Relaxed structures from a DFT study of SiCl3CH3 adsorbed on Si-terminated HfSi(210) (axes b < c < a)

They can include metastable forms and reference structures, such as a clean host or a free molecule. Learned potentials proposed many of the starting structures, and made any amorphous part.

A slab (CCl3H3Hf24Si25), relaxed in rev-vdW-DF2 with the first 20 atoms held:
56
Lattice="11.48 0 0 -4.7718 9.3161 0 0 0 25" pbc="T T F"
Si 0.788 1.233 6
Si 4.815 4.577 6
Si -1.598 5.891 6
Si 2.429 9.235 6
Hf 9.566 1.217 6.156
Hf 3.223 2.393 6.156
Hf 7.18 5.875 6.156
Hf 0.837 7.051 6.156
Hf 6.514 2.595 6.669
Hf 0.172 3.771 6.669
Hf 4.129 7.253 6.669
Hf -2.214 8.428 6.669
Si 4.923 0.411 6.825
Si 8.95 3.754 6.825
Si 2.537 5.069 6.825
Si 6.564 8.412 6.825
Si 2.329 3.303 8.543
Si 7.395 4.618 8.543
Si -0.057 7.961 8.543
Si 5.009 9.276 8.543
Hf 0.738 1.108 8.761
Hf 4.686 4.614 8.759
Hf -1.648 5.767 8.76
Hf 2.3 9.275 8.75
Hf 4.031 1.339 9.24
Hf 9.175 2.483 9.244
Hf 1.643 5.999 9.241
Hf 6.791 7.143 9.25
Si 0.077 3.759 9.346
Si -2.309 8.416 9.348
Si 6.449 2.527 9.377
Si 4.065 7.191 9.359
Hf 2.236 3.339 11.18
Hf 7.362 4.537 11.183
Hf -0.153 7.993 11.177
Hf 4.98 9.189 11.208
Si 2.555 7.984 11.334
Si -0.147 2.079 11.353
Si 4.946 3.321 11.359
Si -2.535 6.734 11.355
Hf 1.584 0.083 11.624
Hf -0.792 4.751 11.618
Hf 4.352 5.9 11.621
Hf 6.741 1.242 11.701
Si 3.963 1.194 12.04
Si 9.044 2.57 12.021
Si 1.606 5.856 12.063
Si 6.655 7.19 12.057
Cl 6.51 0.924 14.452
Cl 4.866 9 14.698
H 9.15 3.085 14.864
Si 8.279 0.925 15.606
C 8.906 2.642 15.841
H 8.138 3.255 16.336
H 9.81 2.62 16.466
Cl 7.72 0.079 17.389

A slab (CCl3H3Hf24Si25), relaxed in rev-vdW-DF2 with the first 20 atoms held:
56
Lattice="11.48 0 0 -4.7718 9.3161 0 0 0 25" pbc="T T F"
Si 0.788 1.233 6
Si 4.815 4.577 6
Si -1.598 5.891 6
Si 2.429 9.235 6
Hf 9.566 1.217 6.156
Hf 3.223 2.393 6.156
Hf 7.18 5.875 6.156
Hf 0.837 7.051 6.156
Hf 6.514 2.595 6.669
Hf 0.172 3.771 6.669
Hf 4.129 7.253 6.669
Hf -2.214 8.428 6.669
Si 4.923 0.411 6.825
Si 8.95 3.754 6.825
Si 2.537 5.069 6.825
Si 6.564 8.412 6.825
Si 2.329 3.303 8.543
Si 7.395 4.618 8.543
Si -0.057 7.961 8.543
Si 5.009 9.276 8.543
Hf 0.737 1.109 8.759
Hf 4.685 4.616 8.755
Hf -1.649 5.766 8.76
Hf 2.3 9.271 8.759
Hf 4.029 1.342 9.24
Hf 1.644 5.997 9.24
Hf 6.789 7.142 9.243
Hf 9.177 2.485 9.251
Si 0.077 3.758 9.348
Si -2.308 8.418 9.347
Si 6.451 2.533 9.357
Si 4.063 7.185 9.379
Hf 2.232 3.335 11.178
Hf 7.362 4.53 11.205
Hf -0.15 7.99 11.179
Hf 4.977 9.193 11.185
Si -0.152 2.075 11.356
Si 4.939 3.329 11.35
Si -2.538 6.736 11.35
Si 2.56 7.977 11.364
Hf 1.59 0.089 11.622
Hf 6.739 1.241 11.616
Hf -0.805 4.741 11.622
Hf 4.353 5.901 11.699
Si 1.576 5.849 12.04
Si 6.661 7.227 12.028
Si 3.99 1.189 12.051
Si 9.037 2.535 12.062
H 4.626 2.585 14.544
Cl 4.222 5.945 14.505
Cl 7.339 4.66 14.789
C 4.714 2.95 15.58
Si 5.457 4.633 15.595
H 3.711 2.977 16.031
H 5.348 2.256 16.151
Cl 5.532 5.432 17.481

A slab (CCl3H3Hf24Si25), relaxed in rev-vdW-DF2 with the first 20 atoms held:
56
Lattice="11.48 0 0 -4.7718 9.3161 0 0 0 25" pbc="T T F"
Si 0.788 1.233 6
Si 4.815 4.577 6
Si -1.598 5.891 6
Si 2.429 9.235 6
Hf 9.566 1.217 6.156
Hf 3.223 2.393 6.156
Hf 7.18 5.875 6.156
Hf 0.837 7.051 6.156
Hf 6.514 2.595 6.669
Hf 0.172 3.771 6.669
Hf 4.129 7.253 6.669
Hf -2.214 8.428 6.669
Si 4.923 0.411 6.825
Si 8.95 3.754 6.825
Si 2.537 5.069 6.825
Si 6.564 8.412 6.825
Si 2.329 3.303 8.543
Si 7.395 4.618 8.543
Si -0.057 7.961 8.543
Si 5.009 9.276 8.543
Hf 0.737 1.11 8.763
Hf 4.685 4.617 8.752
Hf -1.648 5.767 8.759
Hf 2.299 9.272 8.759
Hf 4.029 1.342 9.239
Hf 1.646 6 9.232
Hf 6.787 7.142 9.249
Hf 9.177 2.487 9.254
Si 0.079 3.759 9.349
Si -2.31 8.418 9.348
Si 6.451 2.532 9.355
Si 4.065 7.186 9.379
Hf 2.232 3.335 11.193
Hf 7.367 4.533 11.186
Hf -0.15 7.997 11.174
Hf 4.979 9.194 11.19
Si 4.941 3.325 11.336
Si -2.536 6.738 11.349
Si -0.152 2.077 11.366
Si 2.563 7.986 11.359
Hf 1.591 0.089 11.623
Hf 6.738 1.248 11.622
Hf -0.807 4.744 11.617
Hf 4.352 5.9 11.707
Si 1.575 5.862 12.013
Si 6.663 7.221 12.046
Si 3.995 1.188 12.052
Si 9.032 2.548 12.071
Cl 4.603 5.654 14.476
Cl 2.19 3.313 14.834
H 1.331 6.67 14.762
Si 2.947 5.043 15.634
C 1.712 6.406 15.761
H 2.186 7.287 16.217
H 0.873 6.08 16.392
Cl 3.753 4.6 17.467

A slab (CCl3H3Hf24Si25), relaxed in rev-vdW-DF2 with the first 20 atoms held:
56
Lattice="11.48 0 0 -4.7718 9.3161 0 0 0 25" pbc="T T F"
Si 0.788 1.233 6
Si 4.815 4.577 6
Si -1.598 5.891 6
Si 2.429 9.235 6
Hf 9.566 1.217 6.156
Hf 3.223 2.393 6.156
Hf 7.18 5.875 6.156
Hf 0.837 7.051 6.156
Hf 6.514 2.595 6.669
Hf 0.172 3.771 6.669
Hf 4.129 7.253 6.669
Hf -2.214 8.428 6.669
Si 4.923 0.411 6.825
Si 8.95 3.754 6.825
Si 2.537 5.069 6.825
Si 6.564 8.412 6.825
Si 2.329 3.303 8.543
Si 7.395 4.618 8.543
Si -0.057 7.961 8.543
Si 5.009 9.276 8.543
Hf 0.737 1.109 8.758
Hf 4.686 4.613 8.76
Hf -1.649 5.768 8.761
Hf 2.299 9.274 8.755
Hf 4.03 1.339 9.239
Hf 9.175 2.484 9.246
Hf 1.643 6.001 9.24
Si 0.078 3.76 9.347
Hf 6.791 7.144 9.253
Si -2.31 8.417 9.348
Si 6.449 2.528 9.38
Si 4.064 7.19 9.358
Hf 2.237 3.335 11.179
Hf 7.365 4.534 11.19
Hf -0.153 7.997 11.176
Hf 4.978 9.192 11.19
Si -0.148 2.08 11.345
Si 4.946 3.323 11.366
Si -2.537 6.735 11.36
Si 2.554 7.992 11.354
Hf 1.582 0.086 11.622
Hf -0.794 4.749 11.623
Hf 4.353 5.907 11.626
Hf 6.741 1.247 11.7
Si 3.963 1.193 12.038
Si 9.057 2.56 12.039
Si 1.607 5.849 12.049
Si 6.649 7.204 12.068
H 0.581 7.573 14.308
Cl 6.71 1.48 14.513
Cl 3.797 8.091 15.164
C 0.559 7.968 15.337
H -0.36 8.555 15.482
Si 2.038 9.022 15.641
H 0.565 7.12 16.037
Cl 6.904 0.347 17.585

A slab (CCl3H3Hf24Si25), relaxed in rev-vdW-DF2 with the first 20 atoms held:
56
Lattice="11.48 0 0 -4.7718 9.3161 0 0 0 25" pbc="T T F"
Si 0.788 1.233 6
Si 4.815 4.577 6
Si -1.598 5.891 6
Si 2.429 9.235 6
Hf 9.566 1.217 6.156
Hf 3.223 2.393 6.156
Hf 7.18 5.875 6.156
Hf 0.837 7.051 6.156
Hf 6.514 2.595 6.669
Hf 0.172 3.771 6.669
Hf 4.129 7.253 6.669
Hf -2.214 8.428 6.669
Si 4.923 0.411 6.825
Si 8.95 3.754 6.825
Si 2.537 5.069 6.825
Si 6.564 8.412 6.825
Si 2.329 3.303 8.543
Si 7.395 4.618 8.543
Si -0.057 7.961 8.543
Si 5.009 9.276 8.543
Hf 0.737 1.11 8.761
Hf 4.685 4.616 8.756
Hf -1.649 5.767 8.758
Hf 2.3 9.271 8.761
Hf 4.028 1.343 9.239
Hf 1.644 5.997 9.239
Hf 6.789 7.142 9.247
Hf 9.177 2.486 9.253
Si 0.076 3.759 9.348
Si -2.308 8.418 9.347
Si 6.45 2.532 9.358
Si 4.063 7.186 9.38
Hf 2.233 3.339 11.176
Hf 7.364 4.534 11.19
Hf -0.15 7.993 11.179
Hf 4.979 9.192 11.191
Si -2.534 6.738 11.345
Si -0.152 2.077 11.36
Si 4.94 3.333 11.354
Si 2.56 7.981 11.366
Hf 1.591 0.091 11.622
Hf 6.738 1.249 11.626
Hf -0.804 4.745 11.622
Hf 4.355 5.904 11.701
Si 3.992 1.191 12.048
Si 1.576 5.852 12.038
Si 6.67 7.219 12.04
Si 9.034 2.547 12.069
H 2.856 2.919 14.267
Cl 4.336 6.109 14.514
Cl 6.057 3.325 15.202
C 2.813 3.332 15.288
H 1.915 3.96 15.389
Si 4.325 4.325 15.633
H 2.757 2.496 16
Cl 4.39 4.955 17.582
